Relaxed structures from a DFT study of an N vacancy near the interface of SiO2 on the polar faces of GaN

They can include metastable forms and reference structures, such as a clean host or a free molecule. Learned potentials proposed many of the starting structures, and made any amorphous part.

A periodic cell (Ga79H6N74O73Si33, net moment 1 μB), relaxed in r2SCAN:
265
Lattice="11.4786 0 0 -0.4415 11.4701 0 0.483 -0.349 25.1699" pbc="T T T"
N 2.317 8.857 0.442
N 8.475 7.232 0.493
N 4.602 11.125 0.623
N 9.403 4.185 0.676
N 6.27 4.895 0.743
N 3.244 5.739 0.73
N 0.132 6.491 0.712
N 5.42 8.014 0.703
N 1.026 3.473 0.845
N 10.722 9.582 0.821
N 7.724 10.372 0.847
N 1.901 0.473 0.855
N 10.32 1.201 0.904
N 7.194 1.949 0.922
N 4.14 2.735 0.993
Ga 8.044 5.452 1.224
Ga 10.27 7.751 1.245
Ga 4.084 9.354 1.233
Ga 1.895 7.069 1.267
Ga 7.205 8.564 1.329
Ga 1.042 10.099 1.32
Ga 6.763 0.133 1.403
Ga 3.73 0.896 1.367
Ga 8.982 2.444 1.434
Ga 2.776 4 1.441
Ga 11.138 4.747 1.352
Ga 5.021 6.203 1.393
Ga 0.57 1.712 1.503
Ga 9.461 10.9 1.494
Ga 5.899 3.228 1.573
N 8.128 5.527 3.191
N 1.914 7.047 3.25
N 10.274 7.794 3.233
N 4.102 9.315 3.236
N 3.688 0.901 3.346
N 11.165 4.727 3.309
N 5.017 6.241 3.345
N 7.19 8.55 3.281
N 1.032 10.077 3.283
N 6.75 0.145 3.364
N 0.582 1.68 3.423
N 8.947 2.445 3.388
N 2.77 3.976 3.372
N 9.417 10.852 3.418
N 5.883 3.254 3.498
Ga 9.393 4.247 3.939
Ga 0.13 6.527 3.896
Ga 8.528 7.286 3.914
Ga 5.421 8.038 3.944
Ga 2.353 8.816 3.935
Ga 10.75 9.552 3.946
Ga 1.915 0.383 3.971
Ga 10.283 1.177 4.025
Ga 7.184 1.929 4.037
Ga 4.088 2.693 4.02
Ga 1.003 3.475 3.998
Ga 6.429 5.058 4.047
Ga 3.228 5.764 3.951
Ga 7.632 10.329 3.976
Ga 4.545 11.08 3.973
N 1.873 0.369 5.924
N 0.966 3.452 5.929
N 9.352 4.24 5.891
N 3.204 5.737 5.893
N 0.117 6.517 5.871
N 8.503 7.299 5.877
N 5.418 7.959 5.919
N 2.343 8.816 5.898
N 10.736 9.555 5.9
N 7.606 10.332 5.932
N 4.534 11.058 5.937
N 10.255 1.161 5.971
N 7.113 1.976 5.974
N 4.029 2.664 5.963
Ga 7.968 5.503 6.446
Ga 8.906 2.457 6.537
Ga 11.123 4.732 6.526
Ga 1.897 7.027 6.506
Ga 10.263 7.785 6.532
Ga 9.395 10.812 6.546
Ga 6.727 0.149 6.578
Ga 3.631 0.862 6.567
Ga 0.569 1.661 6.567
Ga 5.76 3.296 6.612
Ga 2.715 3.975 6.565
Ga 4.98 6.126 6.607
Ga 7.168 8.539 6.566
Ga 4.111 9.264 6.583
Ga 1.003 10.068 6.579
N 1.912 7.027 8.433
N 6.743 0.123 8.533
N 3.62 0.879 8.518
N 0.584 1.65 8.524
N 8.897 2.437 8.463
N 2.688 3.991 8.507
N 11.111 4.702 8.468
N 7.974 5.487 8.468
N 10.24 7.78 8.485
N 7.174 8.544 8.53
N 9.414 10.795 8.495
N 5.813 3.2 8.554
N 4.964 6.253 8.57
N 4.109 9.295 8.555
N 0.996 10.071 8.557
Ga 10.245 1.159 9.015
Ga 0.138 6.505 8.993
Ga 7.146 1.927 9.142
Ga 4.01 2.705 9.086
Ga 9.329 4.216 9.092
Ga 2.316 8.775 9.149
Ga 4.525 11.112 9.135
Ga 1.882 0.376 9.234
Ga 0.942 3.442 9.189
Ga 3.184 5.751 9.195
Ga 8.479 7.253 9.162
Ga 5.442 8.011 9.213
Ga 10.724 9.524 9.206
Ga 7.654 10.323 9.167
Ga 6.239 4.964 9.255
N 10.208 1.168 10.892
N 0.206 6.507 10.857
N 3.954 2.742 10.969
N 9.322 4.198 11.039
N 7.105 1.938 11.091
N 3.199 5.746 11.118
N 2.352 8.78 11.098
N 7.719 10.349 11.115
N 4.513 11.133 11.12
N 0.869 3.413 11.211
N 8.482 7.245 11.151
N 5.465 8.035 11.236
N 1.904 0.389 11.287
N 6.194 4.937 11.262
N 10.768 9.47 11.25
Ga 4.106 9.322 11.495
Ga 11.073 4.828 11.585
Ga 6.78 0.141 11.705
Ga 0.407 1.555 11.713
Ga 8.901 2.407 11.659
Ga 5.697 3.1 11.733
Ga 10.322 7.576 11.653
Ga 9.515 10.892 11.677
Ga 3.723 1.026 11.752
Ga 2.684 3.981 11.81
Ga 7.994 5.434 11.77
Ga 1.866 6.983 11.795
Ga 7.255 8.599 11.883
Ga 1.074 10.018 11.921
Ga 4.893 6.25 11.963
O 10.606 6.028 13.038
O 10.956 0.325 13.182
O 4.873 2.03 13.216
H 2.682 3.915 13.335
H 1.642 6.927 13.302
O 6.641 -0.174 13.448
O 8.939 1.996 13.428
O 8.168 5.287 13.559
O 7.408 8.926 13.677
O 1.47 9.776 13.667
O 4.801 6.352 13.79
Si 9.592 5.568 14.236
Si 9.82 0.928 14.25
Si 7.076 10.345 14.402
O 8.501 11.115 14.739
Si 4.962 2.417 14.817
O 6.06 3.632 14.868
O 3.173 8.075 14.885
Si 2.395 9.494 14.941
O 10.139 4.245 14.959
O 3.556 10.641 14.957
Si 3.933 6.666 15.117
O 3.515 2.908 15.345
O 2.816 5.484 15.327
O 9.621 6.825 15.259
O 10.578 1.676 15.467
O 5.443 1.195 15.748
O 0.982 3.496 15.677
O 6.11 10.229 15.714
Si 10.893 3.202 15.931
Si 2.492 4.018 15.933
O 7.369 5.846 16.024
Si 4.747 11.074 15.977
Si 6.779 4.317 16.154
O 1.553 9.555 16.306
Si 8.523 6.948 16.426
O 4.788 6.79 16.531
O 8.199 8.528 16.643
O 7.908 3.301 16.695
O 10.516 9.874 16.849
O 5.624 4.444 17.291
O 10.354 3.354 17.469
O 2.616 4.106 17.52
Si 0.507 9.587 17.509
Si 9.034 9.654 17.478
O 4.236 10.796 17.486
O 8.125 10.98 17.668
Si 5.273 5.937 17.847
O 9.122 6.473 17.853
Si 8.822 3.208 18.041
O 0.527 8.159 18.297
O 0.929 10.786 18.534
O 6.606 6.435 18.676
O 8.573 1.825 18.819
Si 2.753 4.862 18.921
O 4.065 5.82 18.909
Si 4.885 -0.184 19.016
Si 8.019 0.318 18.981
O 9.384 9.198 19.001
O 6.429 0.267 19.134
O 8.359 4.369 19.084
Si 8.141 5.978 19.05
O 1.463 5.796 19.211
O 4.003 1.155 19.277
Si 0.998 7.298 19.592
O 2.924 3.656 19.962
O 4.039 10.044 20.004
Si 1.21 -0.142 20.062
O 2.276 8.048 20.234
O 1.658 1.4 20.281
Si 3.14 2.095 20.288
O 8.16 11.085 20.328
O 8.606 6.632 20.444
Si 9.442 10.108 20.351
O 10.707 11.103 20.477
O 11.24 7.138 20.648
Si 2.883 9.373 20.939
O 1.695 10.465 21.061
Si 9.776 7.371 21.288
O 9.487 8.957 21.469
O 3.971 2.185 21.669
O 5.346 0.03 22.349
O 3.265 8.921 22.459
Si 4.842 1.476 22.812
O 9.664 6.764 22.812
O 5.731 8.966 23.435
O 4.938 4.469 23.509
O 11.074 4.605 23.517
O 1.144 7.651 23.506
O 6.064 2.233 23.575
O 9.808 2.23 23.585
O 8.377 4.406 23.623
O 2.345 5.035 23.575
O 1.138 1.185 23.73
O 6.987 6.572 23.657
O 7.792 -0.227 23.812
O 4.287 6.908 23.809
Si 2.316 8.7 23.777
O 8.32 8.658 23.815
Ga 5.607 10.707 23.799
O 9.919 10.659 23.823
Ga 0.781 5.901 23.921
Si 8.539 7.076 23.93
O 1.68 10.204 23.874
O 3.713 1.056 23.968
Si 9.813 3.767 24.023
Ga 6.621 3.997 23.968
Ga 10.872 0.897 24.099
Si 3.796 5.378 24.101
Si 5.745 7.559 24.101
Si 8.45 10.187 24.244
Si 2.332 0.283 24.265
H 1.523 3.067 24.992
H 11.15 9.357 24.975
H 7.621 1.576 25.066
H 4.726 2.407 25.149

A periodic cell (Ga79H6N74O73Si33, charge +1), relaxed in r2SCAN:
265
Lattice="11.4786 0 0 -0.4415 11.4701 0 0.483 -0.349 25.1699" pbc="T T T"
N 2.299 8.859 0.436
N 8.454 7.211 0.513
N 4.588 11.124 0.606
N 9.375 4.194 0.71
N 3.219 5.745 0.727
N 0.113 6.492 0.716
N 5.406 8.018 0.693
N 1.883 0.472 0.848
N 1.004 3.479 0.848
N 6.243 4.892 0.758
N 10.704 9.572 0.824
N 7.716 10.365 0.847
N 10.309 1.197 0.904
N 7.188 1.939 0.91
N 4.108 2.734 0.979
Ga 10.249 7.746 1.248
Ga 4.066 9.358 1.211
Ga 3.712 0.891 1.343
Ga 8.009 5.444 1.253
Ga 1.873 7.077 1.259
Ga 7.194 8.56 1.318
Ga 1.024 10.1 1.31
Ga 6.752 0.121 1.379
Ga 8.974 2.438 1.431
Ga 2.754 4.006 1.433
Ga 11.119 4.752 1.356
Ga 4.992 6.214 1.367
Ga 0.558 1.712 1.494
Ga 5.875 3.2 1.53
Ga 9.451 10.898 1.489
N 10.244 7.782 3.245
N 4.086 9.323 3.221
N 6.744 0.131 3.346
N 3.673 0.899 3.333
N 11.137 4.731 3.32
N 8.05 5.504 3.275
N 4.983 6.261 3.334
N 1.893 7.053 3.251
N 7.183 8.546 3.278
N 1.016 10.077 3.278
N 0.577 1.685 3.418
N 8.945 2.443 3.389
N 2.756 3.985 3.371
N 9.413 10.852 3.416
N 5.862 3.21 3.468
Ga 3.201 5.775 3.943
Ga 0.113 6.53 3.899
Ga 8.502 7.279 3.932
Ga 5.41 8.067 3.917
Ga 2.341 8.824 3.927
Ga 10.738 9.548 3.943
Ga 1.904 0.382 3.961
Ga 10.285 1.173 4.02
Ga 7.192 1.901 4.005
Ga 4.064 2.684 3.998
Ga 0.988 3.479 3.993
Ga 9.373 4.24 3.957
Ga 6.313 5.011 3.951
Ga 7.632 10.326 3.965
Ga 4.537 11.086 3.955
N 1.891 0.384 5.918
N 7.165 1.932 5.944
N 0.983 3.466 5.927
N 9.338 4.249 5.911
N 3.245 5.754 5.894
N 0.125 6.52 5.875
N 8.484 7.269 5.898
N 5.429 8.036 5.893
N 2.347 8.828 5.891
N 10.739 9.553 5.899
N 7.628 10.33 5.924
N 4.542 11.086 5.923
N 10.279 1.166 5.968
N 4.075 2.706 5.951
Ga 8.938 2.448 6.544
Ga 11.137 4.737 6.535
Ga 1.904 7.043 6.507
Ga 10.269 7.788 6.54
Ga 9.411 10.82 6.548
Ga 6.746 0.125 6.575
Ga 3.644 0.883 6.562
Ga 0.588 1.672 6.57
Ga 5.842 3.189 6.569
Ga 2.732 3.994 6.564
Ga 8.034 5.511 6.588
Ga 4.979 6.277 6.577
Ga 7.184 8.557 6.577
Ga 4.102 9.309 6.578
Ga 1.008 10.081 6.579
N 1.927 7.041 8.43
N 6.757 0.138 8.526
N 3.64 0.898 8.507
N 0.603 1.665 8.523
N 8.916 2.449 8.464
N 5.839 3.237 8.493
N 2.707 4.006 8.498
N 11.13 4.712 8.472
N 8.01 5.501 8.537
N 4.992 6.261 8.522
N 10.255 7.792 8.488
N 7.191 8.557 8.534
N 4.123 9.309 8.545
N 9.43 10.806 8.495
N 1.012 10.088 8.554
Ga 10.266 1.167 9.023
Ga 0.154 6.517 9.004
Ga 7.165 1.942 9.139
Ga 4.034 2.724 9.071
Ga 9.366 4.213 9.13
Ga 4.54 11.126 9.138
Ga 1.901 0.393 9.24
Ga 0.964 3.453 9.198
Ga 3.203 5.766 9.18
Ga 8.505 7.286 9.199
Ga 5.458 8.03 9.213
Ga 2.33 8.792 9.151
Ga 10.742 9.539 9.216
Ga 7.672 10.341 9.175
Ga 6.256 4.981 9.264
N 10.227 1.183 10.895
N 3.986 2.757 10.948
N 0.223 6.52 10.864
N 7.118 1.956 11.08
N 9.349 4.207 11.062
N 3.226 5.764 11.097
N 2.37 8.796 11.096
N 7.737 10.365 11.117
N 4.531 11.147 11.114
N 0.894 3.428 11.215
N 8.503 7.265 11.168
N 5.48 8.047 11.223
N 1.926 0.406 11.288
N 6.212 4.952 11.255
N 10.786 9.483 11.253
Ga 4.123 9.338 11.5
Ga 11.1 4.844 11.609
Ga 6.797 0.158 11.709
Ga 0.426 1.567 11.725
Ga 8.918 2.415 11.67
Ga 5.714 3.115 11.744
Ga 10.346 7.589 11.679
Ga 9.534 10.907 11.688
Ga 3.746 1.047 11.755
Ga 2.714 3.998 11.797
Ga 8.013 5.449 11.776
Ga 1.89 6.996 11.791
Ga 7.268 8.615 11.891
Ga 1.092 10.033 11.928
Ga 4.909 6.266 11.967
O 10.617 6.052 13.047
O 10.969 0.34 13.184
O 4.88 2.042 13.208
H 2.741 3.941 13.32
H 1.677 6.919 13.298
O 6.646 -0.169 13.445
O 8.932 1.987 13.429
O 8.177 5.307 13.561
O 7.405 8.932 13.681
O 1.474 9.775 13.668
O 4.809 6.369 13.785
Si 9.6 5.582 14.246
Si 9.825 0.932 14.257
Si 7.078 10.352 14.407
O 8.51 11.113 14.733
Si 4.965 2.427 14.817
O 6.066 3.64 14.861
O 10.146 4.246 14.942
O 3.176 8.082 14.887
Si 2.397 9.499 14.948
O 3.558 10.648 14.957
Si 3.939 6.674 15.118
O 3.515 2.917 15.334
O 2.824 5.489 15.317
O 9.631 6.83 15.274
O 10.581 1.684 15.468
O 5.445 1.202 15.741
O 0.986 3.504 15.665
O 6.111 10.24 15.715
Si 10.898 3.212 15.929
Si 2.494 4.027 15.93
O 7.379 5.846 16.026
Si 4.747 11.082 15.981
Si 6.783 4.319 16.156
O 1.551 9.564 16.309
Si 8.526 6.951 16.439
O 4.796 6.794 16.528
O 7.909 3.298 16.694
O 8.198 8.53 16.651
O 10.513 9.876 16.854
O 5.622 4.447 17.286
O 10.355 3.367 17.463
O 2.612 4.114 17.516
Si 0.504 9.591 17.513
Si 9.034 9.654 17.487
O 4.237 10.808 17.489
O 8.121 10.978 17.674
Si 5.274 5.939 17.847
O 9.124 6.477 17.866
Si 8.825 3.209 18.04
O 0.527 8.162 18.299
O 0.922 10.789 18.541
O 6.606 6.433 18.678
O 8.585 1.824 18.817
Si 2.75 4.87 18.919
O 4.063 5.827 18.904
Si 4.887 -0.176 19.021
Si 8.02 0.322 18.985
O 9.386 9.199 19.01
O 6.43 0.278 19.141
O 8.358 4.366 19.085
Si 8.139 5.975 19.057
O 1.462 5.802 19.216
O 3.998 1.157 19.286
Si 0.994 7.303 19.596
O 2.922 3.662 19.96
O 4.042 10.046 20.005
Si 1.205 -0.135 20.067
O 2.267 8.057 20.246
O 1.646 1.41 20.281
Si 3.129 2.102 20.287
O 8.16 11.089 20.334
Si 9.438 10.107 20.36
O 8.6 6.624 20.456
O 10.709 11.095 20.499
O 11.235 7.145 20.654
Si 2.881 9.384 20.937
O 1.704 10.485 21.067
Si 9.77 7.37 21.292
O 9.469 8.954 21.481
O 3.954 2.196 21.675
O 5.348 0.041 22.33
O 3.255 8.936 22.468
Si 4.831 1.479 22.804
O 9.665 6.754 22.821
O 5.733 8.961 23.416
O 4.917 4.465 23.519
O 11.064 4.586 23.55
O 1.124 7.65 23.506
O 6.049 2.235 23.582
O 9.766 2.227 23.632
O 2.323 5.038 23.574
O 1.12 1.196 23.732
O 8.363 4.425 23.65
O 6.972 6.559 23.657
O 7.787 -0.242 23.813
O 4.275 6.909 23.804
O 8.315 8.633 23.84
Si 2.291 8.706 23.767
O 9.913 10.649 23.828
Ga 5.6 10.703 23.77
Ga 0.758 5.904 23.916
Si 8.529 7.047 23.933
O 1.638 10.201 23.876
O 3.703 1.035 23.959
Si 9.791 3.768 24.049
Ga 6.604 4.001 23.958
Ga 10.855 0.892 24.092
Si 3.774 5.383 24.092
Si 5.735 7.557 24.085
Si 8.444 10.17 24.241
Si 2.311 0.282 24.252
H 1.497 3.078 24.993
H 11.132 9.343 24.977
H 7.633 1.563 25.052
H 4.681 2.41 25.133

A periodic cell (Ga79H6N74O73Si33, charge +3), relaxed in HSE06:
265
Lattice="11.4786 0 0 -0.4415 11.4701 0 0.483 -0.349 25.1699" pbc="T T T"
N 2.319 8.866 0.427
N 8.494 7.268 0.496
N 4.604 11.143 0.599
N 9.418 4.203 0.698
N 0.129 6.497 0.72
N 5.424 8.061 0.675
N 1.914 0.49 0.836
N 3.218 5.775 0.76
N 10.731 9.603 0.822
N 10.333 1.22 0.9
N 7.226 1.946 0.858
N 4.113 2.748 0.924
N 1.041 3.493 0.863
N 7.735 10.389 0.851
N 6.304 5 1.235
Ga 8.119 5.509 1.221
Ga 10.288 7.779 1.239
Ga 4.077 9.386 1.197
Ga 3.731 0.905 1.338
Ga 1.873 7.105 1.266
Ga 7.214 8.586 1.315
Ga 1.052 10.12 1.293
Ga 6.766 0.133 1.368
Ga 9.001 2.456 1.431
Ga 5.884 3.169 1.423
Ga 11.158 4.761 1.368
Ga 4.952 6.322 1.373
Ga 0.584 1.725 1.485
Ga 2.783 4.026 1.455
Ga 9.473 10.922 1.481
N 10.275 7.818 3.245
N 4.103 9.354 3.222
N 6.768 0.146 3.34
N 3.689 0.925 3.327
N 11.178 4.745 3.332
Ga 6.348 5.027 3.285
N 8.176 5.556 3.286
N 1.903 7.079 3.264
N 7.202 8.561 3.285
N 1.042 10.101 3.268
N 0.599 1.704 3.414
N 8.968 2.47 3.393
N 5.877 3.176 3.427
N 2.794 4.009 3.39
N 4.957 6.34 3.369
N 9.433 10.877 3.413
Ga 1.922 0.402 3.948
Ga 0.127 6.553 3.891
Ga 8.539 7.313 3.93
Ga 5.426 8.106 3.925
Ga 2.359 8.851 3.922
Ga 10.766 9.58 3.929
Ga 4.555 11.115 3.938
Ga 10.308 1.194 4.015
Ga 7.212 1.92 3.981
Ga 4.1 2.704 3.981
Ga 1.023 3.49 3.991
Ga 9.414 4.26 3.959
Ga 3.213 5.807 3.95
Ga 7.656 10.344 3.954
N 1.891 0.397 5.91
N 7.206 1.915 5.935
N 4.071 2.711 5.948
N 1.024 3.471 5.929
N 9.386 4.248 5.924
N 3.222 5.777 5.913
N 0.115 6.538 5.88
N 8.51 7.312 5.912
N 5.441 8.092 5.915
N 2.359 8.851 5.898
N 10.762 9.591 5.892
N 7.656 10.325 5.921
N 4.559 11.131 5.918
N 10.294 1.188 5.968
Ga 11.213 4.736 6.549
Ga 1.857 7.083 6.519
Ga 6.783 0.09 6.58
Ga 3.617 0.874 6.569
Ga 0.6 1.684 6.581
Ga 8.964 2.454 6.569
Ga 2.751 4.007 6.594
Ga 10.315 7.857 6.554
Ga 7.203 8.578 6.615
Ga 4.094 9.39 6.591
Ga 1.02 10.107 6.592
Ga 9.431 10.844 6.554
Ga 5.78 2.852 6.679
Ga 8.43 5.634 6.732
Ga 4.71 6.567 6.72
N 1.935 7.059 8.44
N 6.77 0.154 8.526
N 3.649 0.916 8.508
N 0.618 1.68 8.53
N 8.93 2.462 8.48
N 5.851 3.242 8.503
N 2.717 4.023 8.517
N 11.145 4.727 8.481
N 10.267 7.811 8.495
N 9.444 10.82 8.496
N 8.043 5.522 8.566
N 4.99 6.294 8.556
N 7.203 8.573 8.558
N 4.134 9.33 8.55
N 1.024 10.105 8.561
Ga 10.288 1.173 9.04
Ga 0.16 6.534 9.033
Ga 4.022 2.734 9.109
Ga 7.198 1.941 9.181
Ga 0.97 3.461 9.229
Ga 9.401 4.203 9.18
Ga 3.184 5.775 9.231
Ga 2.339 8.813 9.174
Ga 10.757 9.56 9.241
Ga 7.692 10.364 9.195
Ga 4.549 11.149 9.159
Ga 1.91 0.407 9.267
Ga 6.267 4.998 9.262
Ga 8.526 7.33 9.253
Ga 5.474 8.076 9.267
N 10.238 1.195 10.904
N 0.224 6.531 10.886
N 3.992 2.772 10.966
N 7.127 1.97 11.098
N 9.361 4.215 11.086
N 3.227 5.776 11.126
N 2.382 8.811 11.108
N 7.748 10.381 11.125
N 4.536 11.165 11.118
N 0.894 3.438 11.231
N 6.219 4.966 11.237
N 8.513 7.281 11.19
N 5.482 8.07 11.245
N 1.937 0.421 11.301
N 10.789 9.494 11.258
Ga 4.127 9.364 11.532
Ga 11.109 4.859 11.647
Ga 6.805 0.168 11.726
Ga 8.931 2.421 11.695
Ga 10.355 7.601 11.721
Ga 9.543 10.921 11.707
Ga 3.757 1.062 11.788
Ga 0.431 1.573 11.752
Ga 5.719 3.126 11.762
Ga 2.713 4.006 11.821
Ga 8.021 5.461 11.79
Ga 1.893 7.017 11.816
Ga 7.276 8.634 11.909
Ga 1.093 10.045 11.942
Ga 4.915 6.279 11.989
O 10.599 6.066 13.066
O 10.972 0.358 13.185
O 4.873 2.038 13.205
H 2.745 3.92 13.341
H 1.653 6.92 13.32
O 8.926 1.972 13.435
O 6.19 11.269 13.441
O 8.173 5.295 13.562
O 7.42 8.928 13.686
O 1.451 9.739 13.668
O 4.801 6.373 13.793
Si 9.822 0.928 14.27
Si 9.584 5.574 14.269
Si 7.077 10.342 14.411
O 8.507 11.105 14.714
Si 4.935 2.404 14.828
O 6.035 3.61 14.88
O 10.138 4.233 14.942
O 3.137 8.043 14.895
O 3.543 10.594 14.93
Si 2.368 9.462 14.953
Si 3.915 6.647 15.127
O 3.478 2.884 15.317
O 2.808 5.452 15.277
O 9.597 6.81 15.299
O 10.569 1.675 15.477
O 5.402 1.161 15.724
O 0.959 3.49 15.673
O 6.102 10.221 15.702
Si 10.876 3.201 15.946
Si 2.47 4.005 15.917
O 7.347 5.808 16.032
Si 4.725 11.04 15.956
Si 6.751 4.287 16.178
O 1.507 9.539 16.297
O 4.754 6.75 16.541
Si 8.484 6.915 16.458
O 7.879 3.269 16.707
O 8.143 8.486 16.67
O 10.458 9.815 16.829
O 5.593 4.414 17.305
O 10.319 3.345 17.472
O 2.607 4.117 17.493
Si 0.445 9.528 17.486
Si 8.988 9.615 17.487
O 4.22 10.742 17.454
O 8.082 10.941 17.674
Si 5.239 5.903 17.862
O 9.081 6.433 17.879
Si 8.792 3.173 18.051
O 0.48 8.093 18.255
O 0.845 10.711 18.53
O 6.569 6.391 18.696
O 8.544 1.786 18.819
Si 2.716 4.845 18.908
O 4.035 5.791 18.928
Si 4.846 -0.226 18.977
Si 7.973 0.286 18.977
O 9.355 9.171 19.006
O 6.38 0.248 19.131
O 8.319 4.321 19.105
Si 8.099 5.928 19.064
O 3.933 1.101 19.199
O 1.425 5.763 19.215
Si 0.947 7.265 19.565
O 2.869 3.611 19.92
Si 1.143 -0.191 20.039
O 3.995 10.006 19.965
O 1.563 1.364 20.187
Si 3.043 2.039 20.176
O 2.206 8.036 20.216
O 8.11 11.055 20.327
Si 9.387 10.076 20.352
O 8.559 6.564 20.472
O 10.662 11.048 20.516
O 11.192 7.119 20.632
Si 2.838 9.352 20.901
O 1.676 10.469 21.045
Si 9.732 7.343 21.267
O 9.41 8.917 21.468
O 3.846 2.079 21.582
O 5.242 -0.123 22.291
O 3.217 8.879 22.431
Si 4.762 1.348 22.642
O 9.643 6.754 22.815
O 6.096 2.132 23.154
Ga 6.641 3.805 23.439
O 5.716 8.932 23.39
O 11.037 4.622 23.534
O 1.123 7.637 23.543
O 9.796 2.227 23.616
O 2.374 4.998 23.605
O 1.153 1.211 23.746
O 8.31 4.334 23.735
O 7.016 6.553 23.674
Si 2.285 8.706 23.746
Ga 5.596 10.667 23.743
O 7.762 -0.226 23.826
O 4.997 4.355 23.794
O 4.347 6.829 23.768
O 8.287 8.678 23.835
O 9.908 10.671 23.838
O 3.739 1.046 23.927
Ga 0.798 5.881 23.911
Si 8.547 7.11 23.927
O 1.669 10.212 23.873
Ga 10.891 0.898 24.078
Si 9.815 3.754 24.053
Si 3.813 5.351 24.148
Si 5.768 7.541 24.069
Si 2.345 0.292 24.242
Si 8.441 10.205 24.245
H 7.738 1.512 25.005
H 1.545 3.094 25.011
H 11.152 9.372 24.976
H 4.572 2.423 25.077
